Relaxed point defects in Ti4Ni2P3 (Amm2)

Each is one defect in a periodic cell, named by the atoms that it adds and removes. Nearby atoms may have rearranged, and its site needn't be the most stable one. Unless it was free, the lattice is the bulk crystal's, which may come from another functional.

One interstitial Se atom (Ni16P24SeTi32), relaxed in r2SCAN with the lattice free:
73
Lattice="6.9723 -0.0009 6.3017 6.9723 0.0013 -6.3016 -0.0003 10.9909 -0.0021" pbc="T T T"
P 6.945 5.496 -5.596
Ni 8.445 7.053 -4.879
Ni 8.328 3.886 -4.849
Ti 5.192 10.966 -4.119
Ti 8.707 10.964 -4.113
Ti 6.922 8.771 -3.853
Ti 6.913 2.162 -3.839
Ti 3.48 5.477 -3.125
Ti 6.956 5.489 -3.114
P 8.679 3.589 -2.585
P 5.253 3.652 -2.632
P 5.246 7.308 -2.625
P 8.678 7.36 -2.589
P 3.48 10.972 -2.393
P 6.997 10.956 -2.436
P 10.452 10.962 -2.436
Ni 5.276 1.327 -1.795
Ni 8.73 1.38 -1.781
Ni 5.269 9.599 -1.797
Ni 8.731 9.556 -1.784
Ti 3.48 2.918 -1.045
Ti 8.72 5.478 -0.989
Ti 12.185 5.478 -0.989
Ti 3.48 7.96 -0.97
Ti 1.829 5.479 -0.873
Ti 5.132 5.479 -0.873
Ti 10.453 3.231 -0.752
Ti 6.994 3.217 -0.743
Ti 6.994 7.733 -0.738
Ti 10.452 7.712 -0.746
Ti 3.48 10.959 0.024
Ti 7.029 10.963 0.01
Ti 10.452 10.966 0.014
Ti 13.875 10.963 0.01
P 1.651 1.734 0.504
P 5.31 1.734 0.504
P 8.727 1.821 0.529
P 12.178 1.821 0.529
P 8.728 9.116 0.533
P 12.176 9.116 0.533
P 1.662 9.199 0.505
P 5.298 9.199 0.505
P 6.988 5.495 0.706
P 10.452 5.469 0.716
Se 3.48 4.297 0.828
P 3.48 6.653 0.858
Ni 8.716 4.063 1.366
Ni 12.189 4.063 1.366
Ni 8.727 6.883 1.372
Ni 12.178 6.883 1.371
Ni 5.488 7.052 1.423
Ni 5.605 3.885 1.453
Ti 5.225 10.963 2.189
Ti 8.741 10.965 2.183
Ti 3.48 2.19 2.425
Ti 10.453 2.225 2.389
Ti 3.48 8.739 2.407
Ti 10.452 8.725 2.407
Ti 7.011 8.77 2.449
Ti 7.02 2.161 2.463
Ti 3.48 5.527 3.064
Ti 6.977 5.488 3.187
P 5.254 3.588 3.717
P 8.68 3.651 3.67
P 8.687 7.307 3.676
P 5.255 7.359 3.713
P 6.936 10.955 3.866
Ni 8.657 1.326 4.507
Ni 5.203 1.379 4.52
Ni 5.201 9.555 4.518
Ni 8.663 9.598 4.505
Ti 6.939 3.216 5.559
Ti 6.939 7.732 5.564
